Relaxed point defects in TiTaP3O12 (R-3)

Each is one defect in a periodic cell, named by the atoms that it adds and removes. Nearby atoms may have rearranged, and its site needn't be the most stable one. Unless it was free, the lattice is the bulk crystal's, which may come from another functional.

One interstitial Ag atom (AgO48P12Ta4Ti4, net moment 1 μB), relaxed in r2SCAN with the lattice free:
69
Lattice="4.3149 7.4735 0 4.3149 -7.4735 0 17.2594 9.9647 -14.7582" pbc="T T T"
Ta 21.588 7.509 -14.169
O 22.53 11.212 -14.177
O 20.01 12.315 -14.177
O 22.225 13.946 -14.177
O 19.984 7.311 -13.093
O 22.219 8.997 -13.093
O 18.247 13.691 -13.093
P 18.527 2.931 -12.9
P 18.454 7.146 -12.9
P 19.155 12.449 -12.9
O 20.036 2.794 -12.804
O 17.818 8.521 -12.804
O 18.282 11.21 -12.804
O 17.893 3.559 -11.682
O 15.7 5.21 -11.682
O 18.227 6.283 -11.682
Ti 17.274 10 -11.561
Ti 17.274 5.017 -10.529
O 16.234 8.741 -10.498
O 18.883 9.729 -10.498
O 16.703 11.529 -10.498
O 16.313 3.754 -9.453
O 16.66 6.481 -9.453
O 14.533 12.291 -9.453
P 15.411 2.548 -9.276
P 16.066 7.865 -9.276
P 16.029 12.113 -9.276
O 16.282 1.303 -8.99
O 12.357 6.016 -8.99
O 14.553 7.734 -8.99
O 12.396 1.039 -8.036
O 14.528 2.782 -8.036
O 11.952 3.757 -8.036
Ta 12.959 7.509 -7.902
Ta 12.959 2.526 -6.864
O 13.965 6.278 -6.73
O 11.39 7.252 -6.73
O 13.521 8.996 -6.73
O 11.365 2.301 -5.776
O 13.561 4.019 -5.776
O 9.636 8.732 -5.776
P 9.889 -2.078 -5.489
P 9.851 2.17 -5.489
P 10.506 7.487 -5.489
O 11.385 -2.256 -5.312
O 9.258 3.554 -5.312
O 9.604 6.281 -5.312
O 9.214 -1.494 -4.268
O 7.034 0.306 -4.268
O 9.683 1.293 -4.268
Ti 8.644 5.017 -4.237
Ti 8.644 0.035 -3.205
O 7.69 3.751 -3.083
O 10.217 4.825 -3.083
O 8.024 6.476 -3.083
O 7.636 -1.175 -1.962
O 8.1 1.513 -1.962
O 5.881 7.24 -1.962
P 6.763 -2.414 -1.865
P 7.463 2.889 -1.865
P 7.391 7.104 -1.865
O 7.67 -3.657 -1.673
O 3.698 1.038 -1.673
O 5.934 2.724 -1.673
O 3.693 -3.911 -0.589
O 5.907 -2.28 -0.589
O 3.388 -1.178 -0.589
Ta 4.329 2.526 -0.597
Ag 4.329 -7.438 -0.004
